Relaxed structures from a DFT study of a vacancy of Al next to a vacancy of As in AlAs (F-43m)

They can include metastable forms and reference structures, such as a clean host or a free molecule. Learned potentials proposed many of the starting structures, and made any amorphous part.

A periodic cell (127 Al and 127 As atoms, charge +1, net moment 1 μB), relaxed in r2SCAN:
254
Lattice="-11.3575 11.3575 11.3575 11.3575 -11.3575 11.3575 11.3575 11.3575 -11.3575" pbc="T T T"
Al 11.465 8.643 -8.577
Al 8.646 11.464 -8.58
As 7.102 7.103 -7.098
As 12.77 7.12 -7.12
As 9.953 9.953 -7.133
As 7.122 12.77 -7.123
Al 5.677 5.679 -5.673
Al 11.364 5.702 -5.69
Al 8.541 8.542 -5.702
Al 5.703 11.365 -5.691
As 7.095 4.26 -4.255
As 12.772 4.268 -4.265
As 4.259 7.097 -4.255
As 9.936 7.108 -4.27
As 7.107 9.937 -4.27
As 4.268 12.773 -4.266
Al 11.359 8.526 -2.852
Al 8.525 11.36 -2.852
Al 5.678 2.842 -2.825
Al 11.352 2.849 -2.844
Al 17.004 2.876 -2.836
Al 2.841 5.68 -2.826
Al 8.52 5.687 -2.846
Al 14.188 5.692 -2.847
Al 5.686 8.521 -2.846
Al 2.848 11.354 -2.844
Al 5.691 14.188 -2.848
Al 2.875 17.004 -2.836
As 1.435 1.441 -1.401
As 7.101 1.422 -1.415
As 12.769 1.427 -1.418
As 4.253 4.255 -1.41
As 9.935 4.265 -1.423
As 15.598 4.279 -1.409
As 1.421 7.103 -1.415
As 7.097 7.099 -1.422
As 12.771 7.106 -1.423
As 4.264 9.936 -1.423
As 9.937 9.939 -1.426
As 1.427 12.769 -1.418
As 7.105 12.772 -1.423
As 4.278 15.599 -1.409
As 18.43 1.479 -1.35
As 1.478 18.43 -1.35
Al 5.678 0.011 0.012
Al 11.35 -0.001 -0.001
Al 2.837 2.839 0.045
Al 8.518 2.845 0
Al 14.191 2.84 0.003
Al 0.01 5.681 0.012
Al 5.678 5.68 0.003
Al 11.358 5.68 -0.008
Al 2.844 8.519 0
Al 8.519 8.52 -0.008
Al -0.002 11.352 -0.001
Al 5.679 11.359 -0.008
Al 11.356 11.357 -0.008
Al 2.839 14.192 0.003
As 7.096 -1.421 1.424
As 12.77 -1.42 1.425
As 4.253 1.405 1.44
As 9.934 1.42 1.419
As 15.617 1.425 1.425
As 1.405 4.257 1.44
As 7.094 4.258 1.423
As 12.774 4.262 1.421
As -1.422 7.098 1.424
As 4.257 7.096 1.423
As 9.935 7.097 1.415
As 1.419 9.936 1.42
As 7.096 9.937 1.415
As -1.421 12.771 1.425
As 4.261 12.775 1.421
As 1.424 15.618 1.425
As 18.449 -1.356 1.457
As -1.357 18.449 1.458
Al 5.672 -2.838 2.849
Al 11.35 -2.843 2.845
Al 2.762 -0.073 2.759
Al 8.514 -0.002 2.84
Al 14.193 0.001 2.838
Al -0.069 2.765 2.76
Al 5.671 2.831 2.839
Al 11.36 2.833 2.834
Al 17.052 2.845 2.845
Al -2.839 5.674 2.849
Al 2.831 5.673 2.84
Al 8.516 5.678 2.831
Al 14.203 5.674 2.836
Al -0.003 8.516 2.84
Al 5.677 8.517 2.831
Al 11.366 8.509 2.819
Al -2.844 11.352 2.846
Al 2.832 11.361 2.834
Al 8.508 11.368 2.819
Al 0 14.194 2.839
Al 5.673 14.204 2.836
Al 2.844 17.053 2.846
Al 17.018 -2.835 2.867
Al -2.837 17.018 2.867
As 4.241 -1.41 4.238
As 1.413 1.413 4.214
As -1.411 4.242 4.237
As 9.938 9.939 4.232
As 7.1 -4.258 4.263
As 12.776 -4.261 4.266
As 9.935 -1.42 4.26
As 15.608 -1.41 4.27
As 7.096 1.418 4.26
As 12.776 1.42 4.26
As 9.928 4.25 4.253
As 4.257 4.258 4.259
As 15.617 4.258 4.26
As -4.26 7.101 4.263
As 1.417 7.097 4.26
As 7.097 7.098 4.263
As 12.778 7.099 4.261
As -1.422 9.936 4.261
As 4.249 9.929 4.253
As -4.263 12.777 4.266
As 1.419 12.777 4.261
As 7.099 12.779 4.261
As -1.411 15.609 4.271
As 4.257 15.617 4.26
Al 2.819 2.82 5.647
Al 8.53 8.531 5.635
Al 11.344 11.345 5.644
Al 5.673 -5.671 5.677
Al 11.355 -5.673 5.694
Al 2.842 -2.833 5.663
Al 8.515 -2.837 5.682
Al 14.194 -2.842 5.687
Al 0.01 0.011 5.652
Al 5.662 -0.007 5.663
Al 11.358 -0.007 5.676
Al -2.834 2.843 5.663
Al 8.515 2.825 5.679
Al 14.205 2.832 5.675
Al 11.371 5.643 5.652
Al -5.672 5.674 5.677
Al -0.008 5.663 5.663
Al 5.671 5.672 5.676
Al -2.838 8.516 5.682
Al 2.824 8.516 5.679
Al -5.676 11.357 5.695
Al -0.008 11.359 5.676
Al 5.642 11.372 5.652
Al -2.844 14.195 5.688
Al 2.832 14.206 5.675
As 7.096 -7.091 7.105
As 12.77 -7.103 7.119
As 4.255 -4.254 7.095
As 9.935 -4.253 7.103
As 1.418 -1.416 7.085
As 7.09 -1.416 7.092
As 12.776 -1.419 7.101
As -1.417 1.419 7.085
As 4.249 1.419 7.084
As 9.936 1.411 7.097
As 1.418 4.25 7.084
As -4.255 4.256 7.095
As 7.093 4.254 7.098
As 12.782 4.254 7.104
As -7.092 7.096 7.105
As -1.417 7.091 7.092
As 4.253 7.095 7.098
As 9.904 7.079 7.091
As -4.255 9.936 7.104
As 1.41 9.937 7.097
As 7.078 9.905 7.091
As -7.106 12.771 7.12
As -1.42 12.778 7.101
As 4.253 12.783 7.104
Al 11.707 8.183 8.227
Al 8.183 11.708 8.227
Al 8.515 -5.664 8.529
Al 5.674 -2.834 8.514
Al 11.359 -2.838 8.523
Al 2.834 -0.002 8.507
Al 8.512 -0.009 8.516
Al -0.003 2.835 8.507
Al 5.668 2.823 8.511
Al 11.367 2.813 8.511
Al 8.526 5.62 8.535
Al -2.836 5.675 8.514
Al 2.822 5.669 8.511
Al -5.667 8.517 8.53
Al -0.01 8.513 8.516
Al 5.619 8.527 8.536
Al -2.84 11.36 8.524
Al 2.813 11.368 8.511
Al 11.351 -8.488 8.594
Al -8.493 11.353 8.596
As 7.09 -4.248 9.939
As 4.253 -1.417 9.933
As 9.934 -1.42 9.939
As 1.417 1.418 9.931
As 7.089 1.412 9.935
As 4.246 4.247 9.928
As 9.938 4.22 9.942
As -1.418 4.254 9.933
As -4.25 7.091 9.939
As 1.411 7.09 9.935
As 7.079 7.08 9.908
As -1.422 9.935 9.939
As 4.22 9.939 9.942
As 9.911 -7.076 9.963
As -7.08 9.912 9.965
Al 11.344 5.636 11.347
Al 5.635 11.346 11.347
Al 5.678 -5.666 11.363
Al 2.837 -2.836 11.351
Al 8.519 -2.841 11.362
Al 5.671 -0.007 11.358
Al -2.837 2.838 11.351
Al 2.828 2.83 11.359
Al 8.503 2.814 11.368
Al 5.642 5.643 11.372
Al -5.667 5.678 11.363
Al -0.008 5.672 11.358
Al -2.843 8.52 11.362
Al 2.813 8.504 11.368
Al 8.592 -8.516 11.47
Al -8.52 8.592 11.473
Al 8.207 8.207 11.703
As 10.076 -10.046 12.583
As -10.05 10.072 12.586
As 7.085 -7.081 12.78
As 4.251 -4.25 12.779
As 1.42 -1.415 12.774
As 7.096 -1.418 12.778
As -1.416 1.421 12.774
As 4.256 1.42 12.78
As -4.251 4.252 12.779
As 1.419 4.258 12.779
As 7.098 4.257 12.784
As -7.081 7.085 12.78
As -1.42 7.097 12.777
As 4.257 7.1 12.784
Al 5.684 -2.844 14.195
Al 2.837 0 14.196
Al -0.001 2.838 14.196
Al 5.67 2.834 14.209
Al -2.845 5.685 14.195
Al 2.834 5.672 14.208
As 4.268 -1.41 15.613
As 1.42 1.421 15.626
As -1.411 4.27 15.613
As 4.253 4.254 15.629
Al 2.874 -2.85 17.015
Al -2.851 2.875 17.015
Al 2.835 2.837 17.061
As 1.448 -1.381 18.449
As -1.382 1.449 18.449

A periodic cell (127 Al and 127 As atoms, charge +1, net moment 1 μB), relaxed in HSE06:
254
Lattice="-11.3653 11.3653 11.3653 11.3653 -11.3653 11.3653 11.3653 11.3653 -11.3653" pbc="T T T"
As 12.78 9.941 -9.938
As 9.942 12.786 -9.943
As 12.783 7.114 -7.086
As 9.943 9.943 -7.104
Al 17.036 5.685 -5.667
Al 8.525 8.516 -5.687
Al 14.201 8.523 -5.67
Al 11.368 11.357 -5.687
As 12.781 4.263 -4.262
As 18.463 4.264 -4.256
As 9.94 7.102 -4.259
As 7.095 9.937 -4.263
As 9.942 12.784 -4.26
Al 5.986 13.841 -3.192
Al 8.548 11.327 -2.85
Al 5.684 2.849 -2.846
Al 11.364 2.842 -2.843
Al 17.042 2.839 -2.839
Al 2.836 5.684 -2.838
Al 8.52 5.68 -2.843
Al 14.202 5.679 -2.843
Al 5.671 8.509 -2.843
Al 11.368 8.515 -2.845
As 7.104 1.428 -1.42
As 12.786 1.42 -1.422
As 18.465 1.42 -1.419
As 4.261 4.262 -1.423
As 9.943 4.262 -1.422
As 15.626 4.264 -1.42
As 7.097 7.098 -1.422
As 12.786 7.103 -1.418
As 4.231 9.922 -1.449
As 9.95 9.931 -1.41
As 7.115 12.754 -1.382
As 1.377 18.474 -1.352
As 1.622 12.909 -1.268
Al 0.079 11.446 -0.076
Al 0 0.002 0.002
Al 5.69 0.025 0.012
Al 11.371 0.007 0.004
Al 2.842 2.846 0
Al 8.526 2.847 0.002
Al 14.208 2.841 -0.005
Al -0.001 5.685 -0.001
Al 5.677 5.681 0.003
Al 11.359 5.685 -0.005
Al 2.829 8.521 0.013
Al 8.511 8.516 0
Al 5.616 11.324 -0.014
Al 0.061 16.913 0.115
As 1.623 15.474 1.298
As 7.097 -1.418 1.427
As 4.26 1.427 1.43
As 9.942 1.419 1.421
As 15.625 1.412 1.414
As 1.421 4.264 1.421
As 7.1 4.261 1.422
As 12.78 4.261 1.415
As 4.257 7.098 1.423
As 9.939 7.103 1.422
As 1.396 9.948 1.403
As 7.085 9.947 1.416
As 12.783 9.944 1.423
As -1.375 12.792 1.415
As 9.935 12.784 1.423
As -1.397 18.443 1.414
As 4.271 12.738 1.47
As 7.115 15.588 1.453
As 4.187 18.495 1.486
Al 11.368 -2.837 2.85
Al 2.837 0.003 2.843
Al 14.203 -0.002 2.838
Al 19.892 -0.01 2.836
Al 0.006 2.837 2.835
Al 11.365 2.839 2.84
Al 17.055 2.83 2.816
Al 2.841 5.68 2.848
Al 8.514 5.685 2.84
Al 14.194 5.697 2.817
Al -0.002 8.529 2.834
Al 5.668 8.521 2.845
Al 11.354 8.529 2.839
Al -2.81 11.385 2.822
Al 8.5 11.367 2.84
Al 0.079 14.282 2.761
Al -2.826 17.042 2.846
Al 2.718 16.967 2.837
Al -0.007 19.871 2.847
Al 5.676 -2.81 2.88
Al 8.527 0.005 2.852
Al 5.687 2.844 2.852
Al 2.783 11.354 2.853
Al 5.616 14.221 2.883
As 15.616 -1.443 4.244
As 15.622 4.26 4.223
As -1.399 15.617 4.244
As 7.095 -4.261 4.269
As 4.251 -1.402 4.284
As 9.943 -1.42 4.264
As 1.419 1.422 4.266
As 7.11 1.424 4.273
As 12.78 1.415 4.265
As 18.462 1.415 4.259
As -1.414 4.271 4.252
As 4.265 4.263 4.269
As 9.931 4.251 4.255
As 1.417 7.106 4.261
As 7.099 7.105 4.264
As 12.779 7.1 4.264
As -1.422 9.945 4.262
As 4.252 9.947 4.26
As 9.932 9.948 4.258
As -4.248 12.786 4.254
As 1.396 12.803 4.259
As 7.085 12.791 4.261
As 4.231 15.656 4.285
As -4.259 18.463 4.26
Al -2.813 2.827 5.646
Al 14.216 2.854 5.641
Al 17.029 5.672 5.624
Al 11.368 -5.679 5.691
Al 14.201 -2.854 5.684
Al 8.525 -2.837 5.691
Al 5.69 0.008 5.697
Al 11.358 -0.006 5.701
Al 17.041 -0.039 5.651
Al 2.849 2.839 5.684
Al 8.536 2.833 5.708
Al 0.008 5.683 5.682
Al 5.689 5.679 5.692
Al 11.337 5.675 5.666
Al -2.84 8.529 5.677
Al 2.838 8.521 5.686
Al 8.519 8.522 5.684
Al -0.002 11.373 5.678
Al 5.668 11.362 5.686
Al 11.354 11.368 5.678
Al -2.826 14.213 5.667
Al 2.829 14.194 5.686
Al 8.511 14.207 5.691
Al -5.679 17.042 5.679
Al -0.01 17.046 5.677
As 12.786 -7.105 7.104
As 4.26 -4.255 7.116
As 9.94 -4.265 7.105
As 15.626 -4.274 7.097
As 1.419 -1.415 7.112
As 7.106 -1.418 7.109
As 12.783 -1.438 7.093
As 4.265 1.426 7.112
As 9.968 1.428 7.128
As 15.552 1.356 7.077
As 12.742 4.193 7.098
As -4.251 4.295 7.081
As 1.425 4.263 7.102
As 7.114 4.262 7.114
As -7.074 7.123 7.084
As -1.425 7.103 7.103
As 4.264 7.102 7.105
As 9.944 7.097 7.109
As -4.262 9.949 7.1
As 1.417 9.946 7.101
As 7.099 9.943 7.102
As 12.779 9.943 7.107
As -1.423 12.788 7.103
As 4.257 12.783 7.109
As 9.939 12.784 7.104
As -4.255 15.623 7.096
Al 13.845 6.004 8.202
Al 11.359 -8.519 8.522
Al 8.52 -5.681 8.527
Al 5.687 -2.838 8.53
Al 11.355 -2.836 8.526
Al 2.848 0 8.528
Al 8.539 -0.005 8.53
Al 0.021 2.829 8.515
Al 5.695 2.838 8.533
Al -2.797 5.668 8.538
Al 2.85 5.679 8.527
Al 8.548 5.658 8.549
Al 0.008 8.524 8.524
Al 5.689 8.514 8.528
Al 11.337 8.541 8.532
Al -5.702 8.583 8.534
Al -2.842 11.378 8.523
Al 2.841 11.359 8.526
Al 8.514 11.366 8.522
Al 14.082 0.005 8.605
Al 11.426 2.726 8.658
As 12.78 -9.939 9.946
As 9.943 -7.102 9.945
As 7.11 -4.254 9.949
As 12.781 -4.262 9.944
As 4.266 -1.416 9.949
As 1.424 1.418 9.95
As 7.116 1.421 9.949
As -1.391 4.26 9.947
As 4.268 4.26 9.946
As -4.252 7.126 9.912
As 1.425 7.104 9.944
As 7.114 7.093 9.945
As 4.265 9.938 9.944
As -7.109 9.984 9.947
As -1.414 9.955 9.936
As 9.967 -1.403 9.955
As 9.98 4.245 9.961
As 9.931 9.952 9.956
Al 8.526 -8.526 11.36
Al 5.684 -5.678 11.358
Al 2.84 -2.835 11.359
Al 8.539 -2.825 11.359
Al 0.001 0 11.366
Al 5.694 0.004 11.364
Al 2.85 2.842 11.365
Al 8.551 2.83 11.377
Al -2.804 2.854 11.353
Al 0.021 5.692 11.377
Al 5.695 5.673 11.369
Al 2.849 8.522 11.368
Al 8.536 8.498 11.374
Al -8.515 8.566 11.353
Al -2.813 8.56 11.379
Al 5.687 11.354 11.363
Al -5.379 6.034 11.731
As 7.104 -7.103 12.778
As 4.264 -4.254 12.78
As 9.942 -4.261 12.784
As 7.117 -1.412 12.786
As 4.268 1.422 12.785
As 1.424 4.257 12.789
As 7.116 4.258 12.786
As -1.423 7.102 12.788
As 4.265 7.095 12.781
As 1.419 9.941 12.784
As 7.11 9.934 12.783
Al 8.523 -5.682 14.194
Al 5.689 -2.832 14.191
Al 2.84 0.01 14.197
Al 0.001 2.84 14.207
Al 5.694 2.843 14.203
Al -2.818 5.692 14.245
Al 2.848 5.679 14.207
Al 5.69 8.509 14.198
As 7.103 -4.259 15.623
As 4.272 -1.408 15.615
As 1.418 1.418 15.628
As -1.415 4.251 15.641
As 4.266 4.258 15.623
As 1.419 7.095 15.622
Al 2.828 -2.806 17.013
Al 5.689 0.016 17.039
Al 2.84 2.848 17.042
As 4.264 1.427 18.461
Al 2.829 0.025 19.875

A periodic cell (127 Al and 127 As atoms), relaxed in r2SCAN:
254
Lattice="-11.3575 11.3575 11.3575 11.3575 -11.3575 11.3575 11.3575 11.3575 -11.3575" pbc="T T T"
As 12.778 9.934 -9.934
Al 11.361 8.508 -8.507
As 7.125 7.085 -7.084
As 12.808 7.095 -7.094
As 9.941 9.929 -7.094
Al 5.724 5.655 -5.655
Al 8.59 8.452 -5.662
Al 5.699 11.335 -5.679
Al 8.508 14.195 -5.693
Al 11.656 5.552 -5.549
As 18.437 4.26 -4.26
As 10.055 6.997 -4.26
As 4.284 7.086 -4.257
As 15.595 7.098 -4.289
As 7.141 9.9 -4.267
As 4.273 12.76 -4.26
As 9.933 12.778 -4.266
As 7.098 15.611 -4.261
As 7.163 4.236 -4.235
Al 14.061 5.619 -3.059
Al 5.716 2.83 -2.829
Al 16.993 2.848 -2.848
Al 8.652 5.581 -2.801
Al 2.853 5.677 -2.834
Al 5.721 8.488 -2.837
Al 11.363 8.507 -2.84
Al 2.853 11.344 -2.837
Al 8.523 11.351 -2.84
Al 5.681 14.191 -2.839
Al 2.84 17.039 -2.839
As 12.597 1.471 -1.473
As 15.5 4.273 -1.519
As 12.762 7.033 -1.472
As 1.424 1.419 -1.419
As 7.134 1.414 -1.414
As 18.426 1.431 -1.43
As 10.104 4.127 -1.424
As 4.279 4.257 -1.423
As 1.429 7.1 -1.412
As 7.165 7.054 -1.432
As 4.283 9.919 -1.421
As 9.944 9.934 -1.422
As 1.424 12.768 -1.421
As 7.099 12.771 -1.418
As 4.257 15.611 -1.423
Al 14.08 2.877 -0.066
Al 16.965 5.673 -0.056
Al -0.002 0 0
Al 5.699 0.008 -0.007
Al 11.291 0.003 -0.004
Al 17.002 0.014 -0.013
Al 2.851 2.842 -0.006
Al 19.858 2.838 -0.008
Al 8.574 2.859 -0.019
Al 5.706 5.675 -0.005
Al 11.308 5.66 -0.004
Al 2.848 8.526 0.012
Al 8.524 8.515 0.003
Al 14.186 8.478 -0.041
Al 0 11.355 0.004
Al 5.677 11.356 0.006
Al 11.358 11.354 0.003
Al 2.834 14.199 -0.001
Al 8.513 14.193 0.008
Al 0.003 17.039 0
Al 5.679 17.03 -0.007
As 7.103 -1.422 1.422
As 12.769 -1.41 1.41
As 18.437 -1.411 1.411
As 4.27 1.423 1.413
As 15.551 1.441 1.367
As 21.284 1.418 1.415
As 1.423 4.255 1.413
As 7.116 4.256 1.419
As 12.758 4.281 1.44
As 18.409 4.262 1.379
As 4.272 7.097 1.416
As 9.941 7.118 1.437
As 15.602 7.093 1.411
As 7.098 9.939 1.422
As 12.784 9.919 1.402
As 1.426 9.956 1.439
As -1.413 12.78 1.425
As 4.249 12.779 1.424
As 9.936 12.774 1.427
As 1.421 15.62 1.42
As 7.087 15.613 1.43
As -1.416 18.452 1.429
As 9.918 1.412 1.454
Al 5.682 -2.834 2.834
Al 11.351 -2.84 2.84
Al 17.051 -2.847 2.847
Al 2.843 0.011 2.829
Al 14.187 0.009 2.832
Al 19.87 -0.007 2.838
Al -0.004 2.839 2.831
Al 5.69 2.839 2.836
Al 11.353 2.837 2.848
Al 17 2.843 2.81
Al 2.847 5.673 2.831
Al 8.519 5.686 2.841
Al 14.19 5.682 2.849
Al 0.001 8.507 2.828
Al 5.675 8.526 2.844
Al -2.834 11.356 2.844
Al 8.508 11.362 2.849
Al 2.852 17.062 2.813
Al 8.51 -0.009 2.859
Al 11.359 8.529 2.85
Al 2.828 11.398 2.88
Al 0.006 14.198 2.852
Al 5.658 14.196 2.851
Al -2.767 17.02 2.907
As 4.271 -1.398 4.246
As 18.436 1.419 4.237
As -1.435 4.258 4.241
As 1.421 7.087 4.249
As -1.417 9.92 4.24
As 7.105 -4.253 4.254
As 12.785 -4.259 4.26
As 9.939 -1.427 4.272
As 15.62 -1.421 4.252
As 1.418 1.423 4.253
As 7.098 1.423 4.271
As 12.777 1.417 4.269
As 4.264 4.258 4.257
As 9.937 4.266 4.267
As 15.612 4.257 4.262
As 7.094 7.107 4.264
As 12.779 7.109 4.27
As 4.245 9.946 4.265
As 9.932 9.95 4.269
As -4.191 12.79 4.305
As 1.404 12.829 4.325
As 7.079 12.785 4.27
As 4.237 15.647 4.261
As -1.302 15.618 4.362
Al 5.681 -5.664 5.665
Al 11.36 -5.681 5.682
Al 2.852 -2.811 5.654
Al 8.519 -2.844 5.687
Al 14.211 -2.847 5.682
Al 0.003 0.001 5.677
Al 5.68 0.007 5.685
Al 11.362 -0.007 5.687
Al 2.84 2.84 5.676
Al 8.522 2.842 5.685
Al 14.201 2.832 5.686
Al -5.678 5.677 5.679
Al -0.005 5.672 5.669
Al 5.68 5.678 5.68
Al 11.352 5.689 5.685
Al -2.838 8.516 5.672
Al 2.833 8.507 5.675
Al 8.493 8.543 5.685
Al -5.651 11.363 5.683
Al -0.049 11.361 5.698
Al 5.609 11.413 5.685
Al 8.509 14.2 5.687
Al 2.706 14.414 5.739
Al -2.704 14.161 5.779
As 12.786 -7.1 7.1
As 9.938 -4.266 7.105
As 1.421 -1.419 7.095
As 7.087 -1.43 7.102
As 12.786 -1.431 7.103
As 4.257 1.424 7.104
As 9.937 1.413 7.104
As 1.419 4.257 7.098
As 7.099 4.261 7.104
As 12.776 4.26 7.1
As -7.093 7.101 7.1
As -1.421 7.09 7.092
As 4.255 7.095 7.101
As 9.923 7.117 7.1
As -4.241 9.938 7.102
As 1.401 9.916 7.077
As 7.053 9.979 7.096
As -7.079 12.781 7.101
As 9.933 12.78 7.104
As 4.143 12.875 7.085
As -1.252 12.781 7.233
Al 11.36 -8.519 8.519
Al 8.509 -5.687 8.516
Al 5.657 -2.851 8.519
Al 11.361 -2.846 8.524
Al 2.834 0.002 8.517
Al 8.513 -0.008 8.523
Al -0.001 2.838 8.52
Al 5.682 2.839 8.525
Al 11.356 2.838 8.52
Al -2.836 5.673 8.516
Al 2.844 5.671 8.526
Al 8.509 5.693 8.52
Al -5.668 8.522 8.518
Al -0.004 8.509 8.521
Al 5.644 8.546 8.515
Al 11.354 8.527 8.519
Al -8.506 11.364 8.516
Al -2.783 11.377 8.499
Al 2.724 11.421 8.48
Al 8.501 11.366 8.52
As 9.932 -7.103 9.936
As 7.079 -4.27 9.93
As 4.249 -1.424 9.936
As 9.936 -1.427 9.941
As 1.424 1.422 9.947
As 7.1 1.418 9.944
As -1.421 4.254 9.945
As 9.933 4.266 9.938
As -4.259 7.087 9.935
As 1.42 7.088 9.941
As 7.079 7.12 9.94
As 12.776 7.104 9.935
As -7.088 9.945 9.935
As -1.44 9.902 9.946
As 9.927 9.943 9.94
As 4.194 9.99 9.917
As 4.274 4.26 9.956
Al -8.515 8.529 11.347
Al 2.83 8.525 11.35
Al 11.358 -5.684 11.351
Al 8.507 -2.848 11.354
Al 5.677 -0.005 11.359
Al 2.853 2.837 11.372
Al 8.524 2.841 11.365
Al 0.005 5.67 11.365
Al 5.7 5.679 11.381
Al -2.848 8.498 11.367
Al 8.513 8.52 11.365
As 9.932 -4.269 12.766
As 7.098 -1.421 12.777
As 4.284 1.422 12.797
As 1.429 4.254 12.789
As 7.142 4.267 12.817
As -7.087 7.112 12.757
As -1.418 7.085 12.785
As 4.263 7.106 12.779
Al 8.493 -5.685 14.172
Al 5.675 -2.843 14.189
Al 2.848 -0.011 14.189
Al 0.003 2.834 14.204
Al 5.722 2.837 14.228
Al -2.839 5.67 14.202
Al 2.854 5.676 14.205
As 7.093 -4.264 15.608
As 4.273 -1.415 15.619
As 1.429 1.413 15.616
As -1.42 4.253 15.624
As 4.284 4.258 15.63
Al 2.847 -2.831 17.042
Al 0.001 0.006 17.042
Al 2.854 2.835 17.039
As 1.423 -1.413 18.46
